Crystal record: Ra2YMoO6 (Fm-3m)

The starting structure is a guess, made by putting other elements into another crystal's structure, with its cell estimated from like compounds, by learned potentials and a fit to DFT's volumes.

Method
The DFT code relaxed the cell in r2SCAN, with the DFT code's soft PAW datasets, plane waves to 540 eV, Gaussian smearing of 0.1 eV. A copy was also relaxed with the hybrid HSE06 and PBEsol.

Computing times, on virtual CPUs of a shared Intel Xeon server
Method | k-points | One run
r2SCAN | 7×7×7 | 50 s on 1 CPU
PBEsol | 7×7×7 | 34 s on 1 CPU
r2SCAN+rVV10 | 7×7×7 | 78 s on 2 CPUs
HSE06 | 7×7×7 | 52 s on 12 CPUs
One run is the wall time to compute the 10-atom cell from scratch, at fixed geometry with those k-points, plus any analysis of its bands, orbitals and charges, which differs between methods.

HSE06 tends to make a metal's bands too wide and its moments too large, so a GGA is often nearer to measurement. The density of states is a broadened average over interpolated bands, and can be 20% or more from the value at the Fermi level itself.

Properties
Property | Method and value
Formation energy (eV/atom) | r2SCAN gives −3.004, HSE06 gives −2.753, PBEsol gives −2.841
Volume per atom (Å³) | r2SCAN gives 15.22, HSE06 gives 15.03, PBEsol gives 14.90
Bulk modulus (GPa) | HSE06 gives 149, PBEsol gives 149
Density of states at E_F (states/eV per atom) | r2SCAN gives 0.39, HSE06 gives 0.32, PBEsol gives 0.35
Shear modulus (GPa) | HSE06 gives 77, PBEsol gives 82
Debye temperature from elasticity (K) | HSE06 gives 416, PBEsol gives 427

It has no band gap in r2SCAN, and the states at the Fermi level are mainly Mo d. It has none in HSE06 either.

Stability
At 0 K, r2SCAN finds no imaginary vibration at the zone centre.

Structure
The crystal is cubic (Fm-3m). Its primitive cell in extended XYZ format, in Å:
10
Lattice="-2.9962 -2.9962 4.2373 -2.9962 2.9962 4.2373 -5.9925 0 0" pbc="T T T"
O -4.594 -1.398 4.237
O -7.391 1.398 4.237
O -4.594 1.398 4.237
O -7.391 -1.398 4.237
O -5.992 0 2.26
O -5.992 0 6.214
Y 0 0 0
Mo -5.992 0 4.237
Ra -2.996 0 2.119
Ra -8.989 0 6.356